Relaxed structures: P4/mmm MnPd(001) on I4/mmm Ba2SnO4(001)

1 cell of MnPd(001) on 1 of Ba2SnO4(001), with [1-10] along [010]; the film is strained by +3.1% and +3.1% in the plane and −3.4% along its normal. The learned potential PET-MAD placed the film on the substrate, for up to three pairs of terminations. DFT then relaxed up to 6 Å on each side of the interface, with the rest of the substrate held and the rest of the film rigid, and the same atoms of each slab alone.

The interface (6 Ba, 8 Mn, 12 O, 8 Pd and 3 Sn atoms), relaxed in r2SCAN+rVV10:
37
Lattice="4.1438 0 0 0 4.1438 0 0 0 44.8" pbc="T T F"
O 4.139 0.004 6.522
Ba 2.072 2.072 6.62
O 2.069 0.001 8.564
Sn 4.14 0.001 8.562
O 4.142 2.074 8.565
Ba 2.067 2.071 10.507
O 4.143 0.005 10.631
O 2.072 2.072 13.127
Ba 0 0 13.252
O 2.072 0 15.198
O 0 2.072 15.198
Sn 2.072 2.072 15.198
Ba 0 0 17.144
O 2.072 2.072 17.269
O 0 0.001 19.771
Ba 2.072 2.072 19.885
Sn 0 0.001 21.843
O 2.073 0.001 21.823
O 4.142 2.073 21.823
Ba 2.07 2.072 23.72
O 0.004 0.001 23.942
Mn 0.007 0.003 26.13
Mn 2.09 2.076 26.777
Pd 2.087 0.004 28.269
Pd 0.019 2.076 28.269
Mn 0.016 0.004 30.039
Mn 2.089 2.076 30.057
Pd 2.09 0.004 31.805
Pd 0.018 2.076 31.805
Mn 0.018 0.004 33.543
Mn 2.09 2.076 33.543
Pd 2.09 0.004 35.281
Pd 0.018 2.076 35.281
Mn 0.018 0.004 37.019
Mn 2.09 2.076 37.019
Pd 2.09 0.004 38.757
Pd 0.018 2.076 38.757

The strained slab of P4/mmm MnPd(001) alone (8 Mn and 8 Pd atoms), relaxed in r2SCAN+rVV10:
16
Lattice="4.1438 0 0 0 4.1438 0 0 0 25.6" pbc="T T F"
Mn 4.143 0.004 6.682
Mn 2.071 2.076 6.682
Pd 2.071 0.004 8.403
Pd 4.143 2.076 8.403
Mn 0 0.004 10.191
Mn 2.072 2.076 10.191
Pd 2.072 0.004 11.931
Pd 0 2.076 11.931
Mn 0 0.004 13.669
Mn 2.072 2.076 13.669
Pd 2.072 0.004 15.407
Pd 0 2.076 15.407
Mn 0 0.004 17.145
Mn 2.072 2.076 17.145
Pd 2.072 0.004 18.883
Pd 0 2.076 18.883

The interface (6 Ba, 8 Mn, 12 O, 8 Pd and 3 Sn atoms), relaxed in r2SCAN+rVV10:
37
Lattice="4.1438 0 0 0 4.1438 0 0 0 46.08" pbc="T T F"
O 4.139 0.004 6.817
Ba 2.072 2.072 6.915
O 2.069 0.001 8.859
Sn 4.14 0.001 8.857
O 4.142 2.074 8.86
Ba 2.067 2.071 10.802
O 4.143 0.005 10.926
O 2.072 2.072 13.422
Ba 0 0 13.547
O 2.072 0 15.493
O 0 2.072 15.493
Sn 2.072 2.072 15.493
Ba 0 0 17.439
O 2.072 2.072 17.564
O 0.007 0 20.084
Ba 2.077 2.072 20.203
Sn 0.006 0 22.158
O 2.079 0 22.154
O 0.006 2.072 22.154
Ba 2.071 2.072 24.115
O 0.015 0 24.217
Pd 1.942 0.02 27.115
Pd 4.024 2.094 27.116
Mn 4.016 0.021 28.715
Mn 1.95 2.093 28.722
Pd 1.948 0.021 30.54
Pd 4.021 2.093 30.54
Mn 4.02 0.021 32.251
Mn 1.948 2.093 32.251
Pd 1.948 0.021 33.989
Pd 4.02 2.093 33.989
Mn 4.02 0.021 35.727
Mn 1.948 2.093 35.727
Pd 1.948 0.021 37.465
Pd 4.02 2.093 37.465
Mn 4.02 0.021 39.203
Mn 1.948 2.093 39.203

The strained slab of P4/mmm MnPd(001) alone (8 Mn and 8 Pd atoms), relaxed in r2SCAN+rVV10:
16
Lattice="4.1438 0 0 0 4.1438 0 0 0 25.6" pbc="T T F"
Pd 1.95 0.021 6.819
Pd 4.022 2.093 6.819
Mn 4.021 0.021 8.4
Mn 1.95 2.093 8.4
Pd 1.95 0.021 10.222
Pd 4.021 2.093 10.222
Mn 4.021 0.021 11.931
Mn 1.95 2.093 11.931
Pd 1.95 0.021 13.669
Pd 4.021 2.093 13.669
Mn 4.021 0.021 15.407
Mn 1.95 2.093 15.407
Pd 1.95 0.021 17.145
Pd 4.021 2.093 17.145
Mn 4.021 0.021 18.883
Mn 1.95 2.093 18.883
